Relaxed crystal structures

ScSe (P63/mmc), relaxed in PBEsol:
{"group": "P6_3/mmc", "cell": {"a": 3.726, "c": 6.611}, "sites": [["Sc", "2a", 0, 0, 0], ["Se", "2c", "1/3", "2/3", 0.25]]}

ScPo (Fm-3m), relaxed in r2SCAN:
{"group": "Fm-3m", "cell": {"a": 6.075}, "sites": [["Sc", "4a", 0, 0, 0], ["Po", "4b", 0.5, 0.5, 0.5]]}
